Relaxed structures from a DFT study of these cases:
- an O vacancy with added 2 F near the interface of amorphous Al2O3 on amorphous InGaZnO4
- an O vacancy near the interface of amorphous Al2O3 on amorphous InGaZnO4

They can include metastable forms and reference structures, such as a clean host or a free molecule. Learned potentials proposed many of the starting structures, and made any amorphous part.

A periodic cell (Al52F2Ga20In20O157Zn20), relaxed in r2SCAN:
271
Lattice="11 0 0 0 11 0 0 0 25.6374" pbc="T T T"
O 7.558 9.471 0.248
Ga 8.285 3.72 0.322
O 0.302 9.949 0.276
In 2.533 3.945 0.432
Zn 6.855 0.235 0.604
Zn 3.677 0.691 0.616
O 5.678 7.13 0.639
Ga 5.689 5.24 1.077
O 8.966 5.304 1.075
In 3.529 7.365 1.06
In 9.393 9.109 1.126
O 5.875 3.203 1.159
In 10.944 6.172 1.187
O 1.404 7.789 1.18
O 3.831 5.306 1.329
F 3.364 9.736 1.329
O 3.036 2.256 1.563
O 9.042 2.643 1.638
Zn 10.934 2.913 1.672
O 0.375 0.987 1.766
Zn 1.458 9.768 1.915
O 5.399 0.319 1.996
O 0.898 4.482 2.188
Ga 5.672 2.05 2.535
O 9.655 7.488 2.547
O 8.787 10.584 2.546
O 6.375 5.516 2.866
Zn 8.461 5.728 2.952
O 4.236 7.776 3.025
Ga 10.362 0.303 3.141
Ga 2.789 1.95 3.338
O 2.641 0.121 3.538
Zn 8.727 2.75 3.544
O 0.34 9.683 3.529
In 4.415 9.908 3.46
O 1.107 6.707 3.72
O 7.044 1.858 3.763
O 4.501 2.659 3.844
O 6.338 9.259 3.947
Zn 4.983 4.608 4.012
Ga 1.367 4.847 3.965
Ga 10.745 7.923 3.991
O 9.275 4.429 4.24
In 6.08 7.261 4.211
O 1.642 2.928 4.34
Zn 2.911 7.15 4.321
In 7.505 10.874 4.391
O 10.026 1.414 4.56
O 3.206 5.185 4.568
F 5.093 0.355 4.885
O 7.95 6.83 5.033
Zn 1.657 10.162 4.976
O 3.102 8.898 5.152
Ga 5.724 2.206 5.486
O 6.166 4.072 5.496
Zn 0.09 2.856 5.629
O 8.848 10.001 5.7
O 0.824 4.808 5.848
O 10.708 8.034 5.789
In 8.235 4.914 5.952
O 5.094 6.797 6.057
O 7.072 1.143 6.263
In 2.792 3.934 6.316
O 4.145 2.223 6.586
Zn 0.317 6.429 6.728
In 8.728 8.133 6.689
O 0.927 10.686 6.699
In 9.803 0.467 6.776
In 3.977 8.268 6.97
O 9.754 2.569 7.105
Zn 2.735 0.847 7.164
O 1.495 2.461 7.161
Zn 5.624 5.326 7.324
O 9.431 6.169 7.376
O 4.26 10.359 7.391
O 1.838 7.572 7.558
O 7.388 4.395 7.792
O 6.993 8.769 7.77
Ga 0.858 9.164 7.794
In 6.437 10.83 7.783
O 3.97 4.458 7.973
O 10.159 8.841 8.442
O 8.479 0.331 8.463
In 8.033 2.505 8.475
Ga 4.374 2.678 8.528
O 6.024 1.851 8.704
In 0.237 3.029 8.773
Zn 8.506 5.488 9.011
O 3.313 1.125 9.129
O 4.213 8.269 9.092
O 5.905 6.072 9.232
O 1.954 9.69 9.286
Ga 3.892 10.161 9.275
O 10.946 1.054 9.43
O 9.425 3.812 9.623
Zn 2.236 7.545 9.553
In 6.322 8.109 9.646
O 5.684 10.366 9.938
Zn 1.626 0.452 10.045
O 1.655 3.893 10.002
Ga 9.981 7.915 10.054
O 8.302 7.068 10.193
Ga 4.674 5.261 10.308
In 9.37 0.194 10.447
O 4.494 3.398 10.364
O 0.465 6.912 10.371
Zn 6.008 1.363 10.598
O 7.932 1.712 10.676
O 3.172 6.363 10.759
Ga 2.839 2.988 11.172
O 9.757 9.338 11.267
O 2.134 1.369 11.635
In 1.193 5.324 11.594
In 9.146 3.051 11.671
O 3.4 9.342 11.771
Ga 4.213 7.48 11.947
O 5.407 5.892 11.99
Zn 7.481 6.354 11.957
O 5.909 8.422 11.985
O 5.154 1.215 12.28
O 10.963 3.649 12.28
Zn 5.065 10.297 12.277
O 8.107 4.646 12.446
O 10.069 0.997 12.506
O 2.799 4.183 12.552
Ga 0.878 1.243 12.942
Ga 9.807 8.913 13.07
O 8.304 7.762 13.23
Ga 2.299 9.124 13.272
Zn 4.339 4.857 13.406
O 0.553 8.274 13.389
O 3.25 7.364 13.484
O 0.562 5.611 13.624
Ga 5.935 2.018 13.691
O 7.796 2.198 13.754
Ga 6.689 8.445 13.787
O 1.497 10.746 13.844
O 5.866 3.826 14.014
Al 0.048 3.993 14.077
Al 7.727 4.083 14.071
O 6.274 10.206 14.052
O 0.814 2.394 14.335
O 9.509 9.975 14.538
Al 0.645 6.988 14.623
In 9.315 1.095 14.746
O 9.409 3.819 14.848
O 7.443 5.598 15.049
O 3.091 9.248 15.078
O 5.721 7.62 15.226
O 4.114 5.7 15.316
Al 3.631 7.521 15.302
O 5.332 1.456 15.386
O 10.2 7.264 15.579
Al 1.91 10.453 15.587
O 1.967 6.78 15.724
Al 6.196 10.934 15.662
O 3.052 3.388 15.781
Al 5.806 5.717 15.83
O 0.667 4.258 16.004
Al 8.643 6.509 16.031
Al 9.818 9.007 16.015
Al 1.377 2.507 16.061
Al 2.446 5.047 16.05
O 7.844 0.319 16.208
O 2.223 0.991 16.289
O 8.178 8.271 16.331
Al 4.586 2.774 16.392
O 0.45 9.691 16.356
O 10.498 1.881 16.495
Al 9.782 3.58 16.668
O 5.722 4.125 16.776
O 5.526 9.762 16.785
Al 6.51 8.234 16.93
O 8.052 2.833 17.237
O 8.925 5.17 17.186
O 3.948 7.676 17.272
O 6.641 6.409 17.371
Al 7.264 4.355 17.619
O 2.724 10.18 17.713
Al 7.896 1.167 17.761
O 2.505 5.214 17.826
Al 4.181 9.321 17.836
O 4.277 1.952 17.909
O 1.526 2.596 18.037
Al 2.622 1.062 18.129
Al 0.979 9.604 18.07
Al 2.72 6.883 18.309
O 10.313 3.538 18.491
O 1.366 7.962 18.538
O 6.476 0.548 18.624
Al 10.872 1.807 18.632
Al 1.153 4.316 18.645
O 10.192 9.119 18.573
O 6.745 8.522 18.706
O 0.855 0.227 18.828
O 9.306 0.841 18.768
O 0.123 5.766 18.896
Al 7.207 6.812 19.147
Al 9.457 5.072 19.214
O 7.473 4.77 19.328
O 8.945 6.859 19.329
Al 10.699 7.463 19.277
Al 5.112 1.538 19.448
O 4.548 9.36 19.626
Al 9.482 10.326 19.659
Al 6.376 9.992 19.778
O 3.326 0.915 19.874
O 3.452 6.757 19.922
O 1.881 4.252 20.338
O 5.949 6.415 20.343
O 0.443 1.942 20.444
O 6 2.826 20.414
O 7.989 10.175 20.496
Al 0.966 0.224 20.72
Al 4.836 7.782 20.738
Al 6.155 4.646 20.773
O 2.055 9.773 20.843
O 5.565 0.38 20.86
O 9.775 4.736 20.949
Al 3.74 10.496 20.917
Al 2.946 5.496 21.039
O 0.107 7.503 21.009
O 10.433 10.405 21.1
Al 1.302 3.014 21.481
O 6.188 8.802 21.468
O 4.378 4.595 21.599
Al 6.609 1.685 21.785
Al 0.057 5.807 21.823
Al 1.662 8.192 21.783
O 3.605 8.238 22.012
O 1.827 6.292 22.149
Al 7.606 9.615 22.123
O 8.284 2.346 22.226
O 7.201 4.878 22.283
Al 8.87 4.192 22.379
O 1.011 0.492 22.539
O 2.706 2.466 22.491
O 0.448 3.993 22.646
O 3.856 10.925 22.724
Al 4.152 3.4 22.887
Al 10.615 10.261 22.885
O 6.997 0.108 22.973
O 9.064 9.082 23
O 5.651 2.485 23.069
O 9.81 5.962 23.12
Al 2.484 0.867 23.313
O 0.777 8.883 23.299
O 5.03 6.424 23.586
Al 4.139 7.886 23.637
Al 6.589 5.758 23.704
Al 5.356 10.789 23.662
Al 9.284 7.479 23.799
Al 8.719 1.729 23.854
O 10.014 0.544 24.192
O 9.305 3.549 24.19
O 7.582 7.161 24.215
Al 0.074 3.978 24.334
O 5.352 9.11 24.258
O 4.067 3.501 24.653
O 2.818 7.991 24.771
O 2.175 0.56 24.988
Al 5.748 2.689 24.956
Al 1.048 8.433 25.049
O 5.212 0.858 25.062
O 6.688 4.576 25.067
O 7.517 1.95 25.158
O 0.979 5.194 25.218
Al 6.546 8.204 25.226
O 10.265 7.705 25.271
O 0.57 2.615 25.357
Al 0.454 0.775 25.524

A periodic cell (Al52F2Ga20In20O157Zn20, charge +1, net moment 1 μB), relaxed in r2SCAN:
271
Lattice="11 0 0 0 11 0 0 0 25.6374" pbc="T T T"
Ga 8.288 3.721 0.316
O 7.56 9.478 0.252
O 0.302 9.955 0.277
In 2.538 3.953 0.435
Zn 6.858 0.242 0.612
Zn 3.676 0.7 0.619
O 5.684 7.133 0.651
Ga 5.692 5.242 1.078
O 8.971 5.308 1.066
In 3.534 7.371 1.065
In 9.395 9.118 1.126
O 5.879 3.212 1.163
In 10.947 6.178 1.184
O 1.408 7.794 1.185
O 3.835 5.311 1.344
F 3.365 9.749 1.341
O 3.047 2.267 1.572
O 9.046 2.651 1.638
Zn 10.939 2.921 1.668
O 0.381 0.995 1.767
Zn 1.456 9.766 1.915
O 5.411 0.33 2.014
O 0.9 4.491 2.193
Ga 5.671 2.065 2.54
O 9.65 7.496 2.548
O 8.786 10.599 2.548
O 6.374 5.518 2.879
Zn 8.461 5.736 2.933
O 4.238 7.785 3.033
Ga 10.364 0.314 3.14
Ga 2.789 1.964 3.345
Zn 8.733 2.758 3.539
O 0.34 9.692 3.531
In 4.415 9.922 3.467
O 2.648 0.139 3.554
O 1.099 6.718 3.732
O 7.039 1.889 3.783
O 4.505 2.679 3.857
Zn 4.968 4.627 4.007
Ga 1.361 4.859 3.97
Ga 10.737 7.935 3.992
O 6.332 9.272 3.969
O 9.275 4.444 4.228
In 6.081 7.273 4.212
Zn 2.903 7.168 4.318
O 1.647 2.944 4.351
In 7.502 10.892 4.381
O 10.028 1.424 4.562
O 3.2 5.202 4.583
F 5.098 0.371 4.901
O 7.947 6.847 5.046
Zn 1.656 10.176 4.975
O 3.1 8.911 5.157
Ga 5.717 2.216 5.49
O 6.147 4.104 5.526
Zn 0.097 2.859 5.631
O 8.833 10.018 5.699
O 10.697 8.049 5.795
O 0.816 4.819 5.857
In 8.267 4.936 5.945
O 5.096 6.806 6.067
O 7.074 1.175 6.28
In 2.785 3.955 6.329
O 4.14 2.241 6.597
Zn 0.318 6.446 6.727
In 8.717 8.152 6.689
O 0.923 10.704 6.699
In 9.797 0.482 6.765
In 3.974 8.278 6.97
O 9.751 2.587 7.103
Zn 2.725 0.857 7.167
O 1.494 2.477 7.172
Zn 5.635 5.322 7.295
O 9.43 6.181 7.384
O 4.256 10.366 7.401
O 1.834 7.588 7.557
O 7.393 4.409 7.777
O 6.982 8.778 7.772
Ga 0.848 9.178 7.785
In 6.432 10.838 7.778
O 3.981 4.476 7.991
O 10.149 8.859 8.436
O 8.479 0.337 8.459
In 8.026 2.502 8.466
Ga 4.369 2.678 8.531
O 6.021 1.86 8.713
In 0.221 3.044 8.773
Zn 8.499 5.497 9.011
O 3.304 1.13 9.133
O 4.204 8.272 9.103
O 5.9 6.076 9.203
O 1.944 9.698 9.286
Ga 3.885 10.172 9.284
O 10.939 1.074 9.439
O 9.401 3.821 9.621
Zn 2.224 7.572 9.551
In 6.32 8.126 9.649
O 5.68 10.368 9.938
Zn 1.615 0.458 10.047
O 1.641 3.914 10
Ga 9.969 7.934 10.044
O 8.292 7.078 10.187
Ga 4.638 5.262 10.252
In 9.366 0.2 10.443
O 4.477 3.401 10.361
O 0.455 6.931 10.354
Zn 6.007 1.36 10.601
O 7.928 1.711 10.677
O 3.151 6.369 10.744
Ga 2.821 2.993 11.156
O 9.752 9.348 11.266
O 2.122 1.383 11.635
In 1.168 5.35 11.58
In 9.134 3.049 11.678
O 3.402 9.349 11.764
O 5.392 5.879 11.946
Ga 4.209 7.486 11.931
Zn 7.483 6.366 11.954
O 5.913 8.408 11.978
O 5.15 1.22 12.279
O 10.945 3.687 12.269
Zn 5.065 10.299 12.29
O 8.101 4.658 12.439
O 10.069 1.019 12.518
O 2.81 4.216 12.529
Ga 0.88 1.241 12.955
Ga 9.81 8.915 13.068
O 8.305 7.766 13.224
Ga 2.302 9.131 13.269
Zn 4.351 4.879 13.392
O 0.559 8.279 13.379
O 3.26 7.366 13.475
O 0.592 5.623 13.621
Ga 5.933 2.031 13.684
O 7.794 2.215 13.748
Ga 6.694 8.449 13.79
O 1.499 10.75 13.848
O 5.865 3.842 13.995
O 6.27 10.209 14.044
Al 0.052 4.014 14.075
Al 7.729 4.099 14.069
O 0.865 2.439 14.307
O 9.508 9.977 14.533
Al 0.655 7.001 14.621
In 9.301 1.094 14.744
O 9.414 3.843 14.837
O 7.441 5.608 15.047
O 3.099 9.254 15.065
O 5.724 7.628 15.225
O 4.12 5.707 15.305
Al 3.641 7.529 15.297
O 5.334 1.469 15.377
O 10.205 7.269 15.571
Al 1.92 10.455 15.593
O 1.976 6.793 15.723
Al 6.191 10.942 15.657
O 3.057 3.401 15.78
Al 5.807 5.729 15.836
Al 1.383 2.518 16.048
O 0.667 4.27 16.004
Al 2.449 5.058 16.047
Al 8.649 6.514 16.024
Al 9.822 9.012 16.009
O 7.84 0.324 16.202
O 2.227 1.001 16.281
O 8.184 8.274 16.326
Al 4.589 2.783 16.39
O 0.453 9.694 16.352
O 10.502 1.891 16.454
Al 9.788 3.589 16.657
O 5.728 4.132 16.77
O 5.529 9.77 16.783
Al 6.517 8.245 16.932
O 8.06 2.84 17.227
O 8.931 5.179 17.184
O 3.954 7.683 17.267
O 6.644 6.418 17.373
Al 7.27 4.36 17.615
O 2.724 10.183 17.697
Al 7.899 1.175 17.756
O 2.503 5.223 17.823
Al 4.184 9.329 17.835
O 4.28 1.957 17.903
O 1.525 2.598 18.031
Al 2.626 1.069 18.122
Al 0.979 9.609 18.066
Al 2.725 6.892 18.303
O 10.317 3.542 18.483
O 1.364 7.964 18.534
O 6.482 0.558 18.623
Al 10.88 1.813 18.643
Al 1.16 4.315 18.641
O 10.192 9.123 18.57
O 6.756 8.531 18.706
O 0.861 0.23 18.827
O 9.315 0.847 18.757
O 0.127 5.765 18.919
Al 7.209 6.819 19.147
Al 9.454 5.067 19.222
O 7.48 4.774 19.326
O 8.952 6.861 19.337
Al 10.698 7.469 19.262
Al 5.115 1.547 19.443
O 4.553 9.367 19.623
Al 9.484 10.334 19.656
Al 6.382 10.001 19.778
O 3.328 0.923 19.867
O 3.457 6.766 19.916
O 1.888 4.251 20.332
O 5.951 6.42 20.342
O 0.447 1.945 20.447
O 5.998 2.833 20.413
O 7.994 10.19 20.5
Al 0.976 0.225 20.719
Al 4.841 7.79 20.737
Al 6.154 4.652 20.774
O 2.07 9.778 20.843
O 5.564 0.387 20.857
Al 3.754 10.513 20.915
O 9.772 4.726 20.956
Al 2.954 5.497 21.023
O 0.119 7.5 21.004
O 10.445 10.394 21.094
Al 1.313 3.014 21.482
O 6.191 8.81 21.465
O 4.377 4.603 21.601
Al 6.605 1.688 21.785
Al 0.052 5.787 21.833
Al 1.683 8.212 21.791
O 3.609 8.23 22.018
O 1.819 6.304 22.122
Al 7.609 9.622 22.124
O 8.28 2.345 22.223
O 7.197 4.881 22.283
Al 8.855 4.179 22.379
O 1.016 0.494 22.537
O 2.713 2.466 22.491
O 0.472 4.009 22.646
O 3.862 10.927 22.726
Al 4.154 3.406 22.89
Al 10.619 10.266 22.884
O 6.998 0.114 22.977
O 9.07 9.085 22.996
O 5.651 2.489 23.072
O 9.813 5.971 23.121
Al 2.489 0.868 23.314
O 0.782 8.886 23.296
O 5.03 6.424 23.599
Al 4.146 7.889 23.644
Al 6.591 5.763 23.708
Al 5.359 10.793 23.671
Al 9.284 7.484 23.803
Al 8.716 1.723 23.851
O 10.016 0.546 24.189
O 9.31 3.549 24.18
O 7.584 7.167 24.218
Al 0.078 3.981 24.333
O 5.356 9.113 24.264
O 4.069 3.507 24.657
O 2.82 7.994 24.774
O 2.177 0.564 24.99
Al 5.75 2.694 24.958
O 5.214 0.863 25.071
O 6.692 4.579 25.068
Al 1.051 8.438 25.051
O 7.52 1.956 25.16
O 0.983 5.199 25.217
Al 6.55 8.208 25.233
O 10.27 7.711 25.272
O 0.573 2.62 25.357
Al 0.457 0.781 25.523

A periodic cell (Al52F2Ga20In20O157Zn20), relaxed in r2SCAN:
271
Lattice="11 0 0 0 11 0 0 0 25.6374" pbc="T T T"
O 7.548 9.474 0.248
O 0.306 9.923 0.229
Ga 8.309 3.731 0.283
In 2.551 3.975 0.399
Zn 6.825 0.229 0.589
Zn 3.666 0.763 0.64
O 5.7 7.124 0.627
O 8.906 5.356 1.031
Ga 5.721 5.259 1.101
In 10.898 6.157 1.133
In 3.554 7.359 1.055
O 1.4 7.721 1.123
In 9.387 9.089 1.088
O 5.903 3.245 1.172
O 3.856 5.311 1.316
F 3.273 9.831 1.438
O 3.03 2.318 1.6
O 9.135 2.707 1.596
Zn 0.034 2.908 1.641
O 0.444 0.982 1.734
Zn 1.375 9.578 1.861
O 5.394 0.372 2.026
O 0.889 4.547 2.158
Ga 5.79 2.087 2.549
O 8.889 10.559 2.518
O 9.676 7.504 2.576
O 6.4 5.596 2.914
Zn 8.445 5.757 2.908
O 4.235 7.797 3.001
Ga 10.441 0.315 3.107
Ga 2.839 2.058 3.386
In 4.409 9.916 3.425
Zn 8.803 2.847 3.494
O 0.451 9.723 3.547
O 7.213 1.841 3.67
O 1.177 6.806 3.737
O 6.345 9.298 3.722
O 2.882 0.294 3.845
O 4.6 2.657 3.867
Ga 1.403 4.939 3.907
Ga 10.775 7.963 4.024
Zn 5.061 4.679 4.083
O 9.278 4.539 4.233
O 1.61 3.024 4.295
In 6.1 7.365 4.338
In 7.559 10.834 4.285
Zn 3.004 7.147 4.376
O 10.099 1.465 4.499
O 3.232 5.163 4.506
Zn 1.754 10.202 5.01
O 3.192 8.935 5.136
O 7.895 6.925 5.279
Ga 5.577 2.308 5.53
O 6.247 4.038 5.534
Zn 0.05 3.069 5.56
O 8.878 10.081 5.681
O 6.218 0.64 5.765
O 0.839 4.957 5.809
O 10.681 8.108 5.817
In 8.34 4.958 6.036
O 4.914 6.698 5.998
In 2.722 4.055 6.339
O 3.99 2.311 6.548
F 6.162 8.961 6.544
In 9.924 0.668 6.573
O 0.925 10.739 6.678
Zn 0.328 6.533 6.774
In 8.726 8.278 6.807
O 9.623 2.848 6.918
In 4.036 8.357 6.972
O 1.355 2.543 7.106
Zn 2.605 0.958 7.214
Zn 5.613 5.416 7.373
O 9.48 6.279 7.482
O 4.018 10.49 7.46
O 1.849 7.674 7.569
In 6.256 10.834 7.707
O 7.369 4.538 7.842
Ga 0.884 9.259 7.827
O 8.292 0.638 7.889
O 3.947 4.532 7.955
O 5.975 1.909 8.518
In 7.982 2.626 8.473
Ga 4.317 2.754 8.496
O 10.201 8.963 8.537
O 7.588 9.254 8.649
In 0.153 3.027 8.765
Zn 8.562 5.503 9.091
O 4.249 8.377 9.081
O 10.714 0.961 9.181
O 3.155 1.346 9.202
O 5.889 6.171 9.267
Ga 3.759 10.262 9.341
O 1.896 9.768 9.364
Zn 2.295 7.564 9.537
O 9.369 3.745 9.647
In 9.019 10.718 9.686
In 6.308 8.154 9.83
O 1.662 3.843 9.916
O 5.477 10.561 10
Zn 1.332 0.487 10.069
Ga 10.03 7.874 10.121
O 4.581 3.418 10.321
O 0.536 6.894 10.333
O 8.399 6.981 10.317
Ga 4.731 5.282 10.383
Zn 5.978 1.444 10.539
O 7.958 1.43 10.502
O 3.214 6.388 10.75
Ga 2.871 2.867 11.032
O 9.771 9.399 11.205
In 1.25 5.265 11.52
O 1.987 1.352 11.61
In 9.102 2.733 11.684
O 3.358 9.35 11.804
O 5.433 5.932 12.046
Zn 7.588 6.239 12.026
Ga 4.189 7.504 11.984
O 5.865 8.49 11.96
O 10.87 3.681 12.112
Zn 5.013 10.378 12.228
O 5.102 1.306 12.252
O 2.866 4.122 12.391
O 8.066 4.449 12.369
O 10.089 1.111 12.808
Ga 9.784 8.963 13.006
Ga 0.914 1.281 13.078
O 8.284 7.772 13.179
Ga 2.265 9.138 13.299
Zn 4.29 4.835 13.406
O 0.527 8.268 13.357
O 3.207 7.346 13.494
O 0.65 5.546 13.606
Ga 5.873 2.041 13.703
O 7.736 2.167 13.781
Ga 6.678 8.467 13.753
Al 10.964 3.969 13.853
O 1.5 10.761 13.921
O 5.837 3.847 14.04
Al 7.724 4.034 14.048
O 6.24 10.223 14.021
O 0.991 2.618 14.312
O 9.473 9.924 14.523
Al 0.657 6.955 14.572
In 9.268 1.048 14.79
O 9.451 3.847 14.805
O 7.458 5.579 14.995
O 3.089 9.234 15.084
O 5.732 7.617 15.19
O 4.113 5.702 15.312
Al 3.623 7.51 15.305
O 5.294 1.449 15.392
O 10.2 7.207 15.519
Al 6.169 10.929 15.641
O 1.95 6.77 15.721
Al 1.931 10.435 15.66
O 3.053 3.411 15.827
Al 5.818 5.684 15.787
Al 8.647 6.472 16.008
Al 9.83 8.947 15.959
Al 1.375 2.536 16.081
Al 2.455 5.063 16.095
O 7.815 0.277 16.214
O 2.217 1.009 16.295
O 8.201 8.231 16.33
O 10.513 1.877 16.402
Al 4.577 2.769 16.413
O 0.68 4.266 16.355
O 0.433 9.659 16.366
Al 9.833 3.579 16.651
O 5.73 4.107 16.767
O 5.522 9.75 16.768
Al 6.518 8.221 16.902
O 8.057 2.792 17.191
O 8.912 5.136 17.166
O 6.639 6.398 17.334
O 3.95 7.677 17.264
Al 7.276 4.307 17.598
O 2.706 10.165 17.675
Al 7.895 1.143 17.757
Al 4.18 9.321 17.822
O 4.272 1.938 17.925
O 2.583 5.231 17.861
Al 2.612 1.052 18.14
O 1.514 2.546 18.092
Al 0.951 9.577 18.085
Al 2.743 6.894 18.326
O 10.264 3.487 18.511
Al 1.117 4.327 18.482
O 6.474 0.533 18.627
O 1.371 7.945 18.552
O 10.192 9.088 18.606
Al 10.878 1.798 18.705
O 6.747 8.51 18.686
O 9.314 0.817 18.755
O 0.089 5.751 18.838
O 0.849 0.195 18.853
Al 7.199 6.793 19.111
Al 9.447 5.04 19.206
O 7.461 4.734 19.306
O 8.929 6.827 19.332
Al 10.684 7.43 19.268
Al 5.107 1.511 19.455
O 4.552 9.35 19.613
Al 9.485 10.308 19.663
Al 6.381 9.976 19.763
O 3.329 0.875 19.881
O 3.458 6.776 19.942
O 1.843 4.269 20.282
O 5.95 6.398 20.321
O 5.994 2.805 20.414
O 0.431 1.903 20.491
O 7.988 10.169 20.494
Al 0.968 0.189 20.74
Al 6.153 4.63 20.746
Al 4.848 7.768 20.734
O 2.052 9.742 20.838
O 5.573 0.358 20.868
O 9.773 4.714 20.941
Al 3.742 10.455 20.927
Al 2.936 5.473 21
O 0.11 7.46 20.996
O 10.425 10.386 21.113
Al 1.317 3.031 21.431
O 6.197 8.782 21.465
O 4.371 4.578 21.576
Al 6.61 1.671 21.775
Al 0.071 5.773 21.806
Al 1.668 8.157 21.755
O 3.62 8.266 22.005
O 1.849 6.28 22.141
Al 7.604 9.61 22.118
O 8.28 2.335 22.222
O 7.193 4.866 22.264
Al 8.861 4.18 22.363
O 2.702 2.454 22.465
O 1.023 0.43 22.565
O 0.476 3.994 22.62
O 3.865 10.925 22.729
Al 4.151 3.382 22.862
Al 10.615 10.232 22.888
O 7.011 0.105 22.986
O 9.06 9.071 23
O 5.649 2.465 23.066
O 9.816 5.938 23.108
Al 2.492 0.865 23.307
O 0.767 8.829 23.276
O 5.028 6.436 23.573
Al 4.153 7.907 23.623
Al 6.581 5.753 23.68
Al 5.361 10.807 23.668
Al 8.713 1.706 23.845
Al 9.283 7.457 23.767
O 10.015 0.531 24.194
O 9.32 3.533 24.172
O 7.583 7.153 24.193
Al 0.091 3.959 24.299
O 5.365 9.122 24.258
O 4.07 3.494 24.635
O 2.849 8.029 24.781
Al 5.764 2.715 24.947
O 2.206 0.563 24.989
O 6.687 4.563 25.035
Al 1.056 8.398 25.004
O 5.216 0.87 25.082
O 7.524 1.955 25.165
O 0.975 5.191 25.184
Al 6.556 8.199 25.207
O 0.608 2.606 25.321
O 10.25 7.689 25.253
Al 0.48 0.761 25.499
